Relaxed structures: I-42d AgInTe2(110) on Cm B4C(010)

2 cells of AgInTe2(110) on 3 of B4C(010), with [1-11] along [101]; the film is strained by +4.3% and −4.6% in the plane and −0.5% along its normal. The learned potential PET-MAD placed the film on the substrate, for up to three pairs of terminations. DFT then relaxed up to 6 Å on each side of the interface, with the rest of the substrate held and the rest of the film rigid, and the same atoms of each slab alone.

The strained slab of I-42d AgInTe2(110) alone (20 Ag, 20 In and 40 Te atoms), relaxed in r2SCAN+rVV10:
80
Lattice="0.8306 7.6664 0 -15.1239 0 0 0 0 35.84" pbc="T T F"
Te -12.27 1.563 7.155
Te -4.293 5.396 7.156
Te -8.296 3.611 7.667
Te -0.319 7.444 7.667
In -9.854 1.416 8.311
In -1.876 5.249 8.311
Ag -5.651 3.463 8.466
Ag -12.798 7.297 8.466
Ag -12.912 2.527 9.638
Ag -4.935 6.361 9.638
In -1.952 1.106 9.987
Te -4.755 1.389 9.976
Te -0.528 3.503 9.985
In -9.099 4.939 9.987
Te -11.902 5.223 9.976
Te -7.675 7.336 9.985
Ag -9.578 0.955 12.22
Te -12.274 1.573 12.194
In -5.551 2.921 12.193
Te -8.322 3.413 12.231
Ag -1.601 4.788 12.22
Te -4.297 5.407 12.194
In -12.698 6.754 12.193
Te -0.345 7.247 12.231
Ag -2.014 0.957 14.48
Te -4.711 1.57 14.512
In -13.115 2.92 14.514
Te -0.761 3.417 14.474
Ag -9.161 4.79 14.48
Te -11.857 5.404 14.512
In -5.138 6.753 14.514
Te -7.908 7.25 14.474
In -9.54 1.004 16.762
Te -12.311 1.497 16.8
Ag -5.59 2.871 16.789
Te -8.286 3.49 16.763
In -1.562 4.837 16.762
Te -4.334 5.33 16.8
Ag -12.736 6.705 16.789
Te -0.309 7.323 16.763
Te -4.75 1.5 19.043
Ag -13.149 2.873 19.049
Te -11.897 5.334 19.043
Ag -5.172 6.706 19.049
In -1.98 1.003 19.082
Te -0.722 3.487 19.081
In -9.126 4.836 19.082
Te -7.869 7.32 19.081
Te -12.274 1.573 21.332
In -5.551 2.921 21.331
Te -4.297 5.407 21.332
In -12.698 6.754 21.331
Ag -9.578 0.955 21.358
Te -8.322 3.413 21.369
Ag -1.601 4.788 21.358
Te -0.345 7.247 21.369
Ag -2.014 0.957 23.618
Te -4.711 1.57 23.649
Te -0.761 3.417 23.611
Ag -9.161 4.79 23.618
Te -11.857 5.404 23.649
Te -7.908 7.25 23.611
In -13.115 2.92 23.651
In -5.138 6.753 23.651
In -9.512 1.127 25.842
In -1.535 4.96 25.842
Te -12.316 1.37 25.851
Te -8.096 3.522 25.878
Te -4.339 5.203 25.851
Te -0.119 7.355 25.878
Ag -5.327 2.519 26.201
Ag -12.473 6.353 26.201
Ag -13.222 3.42 27.381
Ag -5.244 7.253 27.381
In -2.341 1.451 27.511
In -9.488 5.285 27.511
Te -0.771 3.631 28.183
Te -7.918 7.465 28.183
Te -4.751 1.556 28.706
Te -11.898 5.389 28.706

The interface (20 Ag, 216 B, 54 C, 20 In and 40 Te atoms), relaxed in r2SCAN+rVV10:
350
Lattice="0.8306 7.6664 0 -15.1239 0 0 0 0 53.76" pbc="T T F"
B -13.189 0.155 7.294
B -8.148 0.155 7.294
B -3.107 0.155 7.294
B -13.478 1.666 7.543
B -8.437 1.666 7.543
B -3.396 1.666 7.543
B -14.651 0.518 7.923
B -9.61 0.518 7.923
B -4.569 0.518 7.923
B -12.177 6.344 8.036
B -7.136 6.344 8.036
B -2.095 6.344 8.036
B -12.078 1.214 8.387
B -7.037 1.214 8.387
B -1.996 1.214 8.387
C -12.891 2.494 8.688
C -7.85 2.494 8.688
C -2.809 2.494 8.688
C -10.808 0.466 8.779
C -5.767 0.466 8.779
C -0.726 0.466 8.779
B -12.223 3.897 8.843
B -7.181 3.897 8.843
B -2.14 3.897 8.843
C -13.074 5.29 8.84
C -8.033 5.29 8.84
C -2.992 5.29 8.84
B -10.648 6.657 8.832
B -5.606 6.657 8.832
B -0.565 6.657 8.832
B -9.688 5.214 8.952
B -4.647 5.214 8.952
B 0.395 5.214 8.952
B -10.693 4.025 9.716
B -5.651 4.025 9.716
B -0.61 4.025 9.716
B -12.159 6.535 9.788
B -7.118 6.535 9.788
B -2.076 6.535 9.788
B -10.07 1.012 10.137
B -5.028 1.012 10.137
B 0.013 1.012 10.137
B -13.561 1.953 10.127
B -8.519 1.953 10.127
B -3.478 1.953 10.127
B -12.161 4.85 10.296
B -7.12 4.85 10.296
B -2.079 4.85 10.296
B -10.693 5.741 10.304
B -5.651 5.741 10.304
B -0.61 5.741 10.304
B -13.591 0.205 10.674
B -8.549 0.205 10.674
B -3.508 0.205 10.674
B -10.067 2.73 10.658
B -5.026 2.73 10.658
B 0.015 2.73 10.658
B -10.089 0.014 11.584
B -5.047 0.014 11.584
B -0.006 0.014 11.584
B -12.58 1.423 11.564
B -7.539 1.423 11.564
B -2.498 1.423 11.564
C -10.943 1.492 11.564
C -5.902 1.492 11.564
C -0.86 1.492 11.564
B -13.555 2.927 11.58
B -8.513 2.927 11.58
B -3.472 2.927 11.58
C -12.891 4.367 11.622
C -7.85 4.367 11.622
C -2.809 4.367 11.622
B -13.966 5.31 11.624
B -8.925 5.31 11.624
B -3.884 5.31 11.624
C -9.975 6.282 11.613
C -4.933 6.282 11.613
C 0.108 6.282 11.613
B -13.594 0.189 12.491
B -8.553 0.189 12.491
B -3.511 0.189 12.491
B -10.053 2.734 12.482
B -5.011 2.734 12.482
B 0.03 2.734 12.482
B -12.149 4.849 12.941
B -7.108 4.849 12.941
B -2.067 4.849 12.941
B -10.044 1.016 13.018
B -5.003 1.016 13.018
B 0.039 1.016 13.018
B -13.588 1.923 13.005
B -8.547 1.923 13.005
B -3.506 1.923 13.005
B -10.652 5.756 12.955
B -5.611 5.756 12.955
B -0.57 5.756 12.955
B -10.658 4.022 13.469
B -5.617 4.022 13.469
B -0.575 4.022 13.469
B -12.158 6.567 13.478
B -7.117 6.567 13.478
B -2.075 6.567 13.478
C -10.776 0.557 14.378
C -5.735 0.557 14.378
C -0.693 0.557 14.378
B -11.865 1.486 14.378
B -6.824 1.486 14.378
B -1.782 1.486 14.378
C -12.928 2.435 14.378
C -7.887 2.435 14.378
C -2.846 2.435 14.378
B -12.188 3.832 14.378
B -7.147 3.832 14.378
B -2.106 3.832 14.378
C -13.044 5.339 14.378
B -9.655 5.252 14.378
C -8.003 5.339 14.378
B -4.614 5.252 14.378
C -2.962 5.339 14.378
B 0.427 5.252 14.378
B -10.62 6.772 14.378
B -5.578 6.772 14.378
B -0.537 6.772 14.378
B -10.658 4.022 15.287
B -5.617 4.022 15.287
B -0.575 4.022 15.287
B -12.158 6.567 15.278
B -7.117 6.567 15.278
B -2.075 6.567 15.278
B -10.044 1.016 15.737
B -5.003 1.016 15.737
B 0.039 1.016 15.737
B -13.588 1.923 15.751
B -8.547 1.923 15.751
B -3.506 1.923 15.751
B -12.149 4.849 15.814
B -7.108 4.849 15.814
B -2.067 4.849 15.814
B -10.652 5.756 15.8
B -5.611 5.756 15.8
B -0.57 5.756 15.8
B -13.594 0.189 16.265
B -8.553 0.189 16.265
B -3.511 0.189 16.265
B -10.053 2.734 16.273
B -5.011 2.734 16.273
B 0.03 2.734 16.273
B -12.591 1.418 17.174
B -7.55 1.418 17.174
B -2.509 1.418 17.174
C -10.939 1.506 17.174
C -5.897 1.506 17.174
C -0.856 1.506 17.174
B -13.556 2.938 17.174
B -8.514 2.938 17.174
B -3.473 2.938 17.174
C -12.881 4.39 17.174
C -7.84 4.39 17.174
C -2.799 4.39 17.174
B -13.97 5.319 17.174
B -8.929 5.319 17.174
B -3.888 5.319 17.174
C -9.992 6.268 17.174
C -4.951 6.268 17.174
C 0.09 6.268 17.174
B -9.252 7.665 17.174
B -4.211 7.665 17.174
B 0.83 7.665 17.174
B -13.594 0.189 18.082
B -8.553 0.189 18.082
B -3.511 0.189 18.082
B -10.053 2.734 18.074
B -5.011 2.734 18.074
B 0.03 2.734 18.074
B -12.149 4.849 18.533
B -7.108 4.849 18.533
B -2.067 4.849 18.533
B -10.652 5.756 18.547
B -5.611 5.756 18.547
B -0.57 5.756 18.547
B -10.044 1.016 18.61
B -5.003 1.016 18.61
B 0.039 1.016 18.61
B -13.588 1.923 18.596
B -8.547 1.923 18.596
B -3.506 1.923 18.596
B -10.658 4.022 19.061
B -5.617 4.022 19.061
B -0.575 4.022 19.061
B -12.158 6.567 19.069
B -7.117 6.567 19.069
B -2.075 6.567 19.069
C -10.788 0.546 19.942
C -5.77 0.536 19.912
C -0.719 0.537 19.917
B -6.843 1.481 19.937
B -1.793 1.477 19.946
B -11.877 1.473 19.95
C -12.912 2.447 19.959
C -7.887 2.451 19.967
C -2.829 2.45 19.958
B -12.188 3.847 19.986
B -7.152 3.845 19.966
B -2.106 3.848 19.973
C -13.044 5.344 19.987
B -9.655 5.253 19.996
C -8.004 5.338 19.984
B -4.605 5.258 19.972
C -2.963 5.338 19.976
B 0.431 5.267 19.984
B -10.625 6.762 19.986
B -5.579 6.758 19.972
B -0.549 6.766 19.967
B -5.615 4.04 20.836
B -10.671 4.041 20.91
B -0.579 4.054 20.865
B -12.167 6.562 20.899
B -7.111 6.56 20.894
B -2.097 6.567 20.887
B -5.023 1.027 21.216
B 0.014 1.043 21.225
B -10.049 1.014 21.27
B -13.609 1.894 21.289
B -8.582 1.922 21.305
B -3.532 1.878 21.274
B -7.112 4.842 21.407
B -12.189 4.86 21.449
B -2.096 4.857 21.421
B -10.618 5.76 21.444
B -5.559 5.756 21.424
B -0.564 5.791 21.416
B -4.993 2.71 21.664
B 0.037 2.717 21.714
B -13.664 0.188 21.819
B -8.594 0.194 21.819
B -3.584 0.184 21.819
B -10.065 2.721 21.843
B -7.566 1.4 22.64
B -10.129 0.027 22.715
B -5.095 0.057 22.672
B -0.075 0.079 22.668
B -12.633 1.404 22.698
B -2.574 1.377 22.732
C -10.978 1.458 22.697
C -5.948 1.457 22.685
C -0.917 1.479 22.663
B -13.62 2.874 22.739
B -3.561 2.87 22.705
B -8.546 2.878 22.783
C -7.742 4.331 22.824
C -2.802 4.315 22.799
C -12.968 4.351 22.778
C -9.913 6.215 22.879
C -4.889 6.274 22.852
C 0.087 6.357 22.853
B -14.176 5.111 23.261
B -4.008 5.089 23.327
B -0.104 2.627 23.431
B -5.198 2.755 23.359
B -8.755 5.332 23.355
B -10.13 2.555 23.609
B -6.464 4.237 23.643
B -1.607 4.215 23.72
B -12.054 4.643 24.003
B -0.512 5.507 23.956
B -10.819 5.735 24.107
B -5.436 5.676 24.212
B -0.126 4.035 24.341
B -5.075 4.039 24.411
Ag -8.62 1.118 24.654
B -10.693 3.758 24.672
In -12.802 0.137 24.8
Te -2.539 0.767 25.302
Te -9.204 5.256 25.678
In -4.864 2.094 25.851
Te -5.746 7.191 25.886
Ag -1.532 3.204 26.067
Te -12.517 3.842 26.124
Ag -1.236 0.444 27.736
Te -9.792 1.16 27.657
Te -13.004 7.026 27.656
Te -1.789 5.314 27.852
In -12.545 1.726 28.035
Ag -8.747 3.642 28.007
In -4.575 5.684 28.012
Te -6.001 3.308 28.077
In -8.981 0.037 30.14
Te -2.258 1.385 30.141
In -1.004 3.871 30.14
Te -9.404 5.218 30.141
Ag -4.954 2.003 30.168
Te -13.356 3.378 30.179
Ag -12.101 5.837 30.168
Te -5.379 7.211 30.179
Ag -12.518 2.002 32.427
Te -5.794 3.374 32.421
Ag -4.541 5.835 32.427
Te -12.94 7.207 32.421
In -1.417 0.039 32.461
Te -9.822 1.388 32.459
In -8.564 3.872 32.461
Te -1.844 5.221 32.459
Ag -8.943 0.087 34.737
Te -2.221 1.461 34.748
In -4.992 1.954 34.709
Te -13.393 3.301 34.71
Ag -0.965 3.92 34.737
Te -9.368 5.295 34.748
In -12.139 5.787 34.709
Te -5.416 7.135 34.71
Ag -1.383 0.085 36.996
Te -9.782 1.458 36.99
In -12.553 1.955 37.03
Te -5.833 3.304 37.028
Ag -8.53 3.918 36.996
Te -1.805 5.291 36.99
In -4.575 5.788 37.03
Te -12.979 7.138 37.028
In -8.981 0.037 39.278
Te -2.258 1.385 39.279
Ag -4.954 2.003 39.305
Te -13.356 3.378 39.316
In -1.004 3.871 39.278
Te -9.404 5.218 39.279
Ag -12.101 5.837 39.305
Te -5.379 7.211 39.316
In -1.417 0.039 41.599
Te -9.822 1.388 41.597
Ag -12.518 2.002 41.565
Te -5.794 3.374 41.559
In -8.564 3.872 41.599
Te -1.844 5.221 41.597
Ag -4.541 5.835 41.565
Te -12.94 7.207 41.559
Te -2.216 1.588 43.798
In -5.02 1.831 43.79
Te -13.583 3.269 43.825
Te -9.363 5.421 43.798
In -12.167 5.665 43.79
Te -5.606 7.103 43.825
Ag -9.205 0.439 44.148
Ag -1.228 4.272 44.148
Ag -8.457 3.371 45.328
Ag -0.48 7.205 45.328
In -12.191 1.507 45.458
In -4.214 5.34 45.458
Te -5.784 3.16 46.13
Te -12.93 6.993 46.13
Te -9.781 1.402 46.653
Te -1.804 5.235 46.653
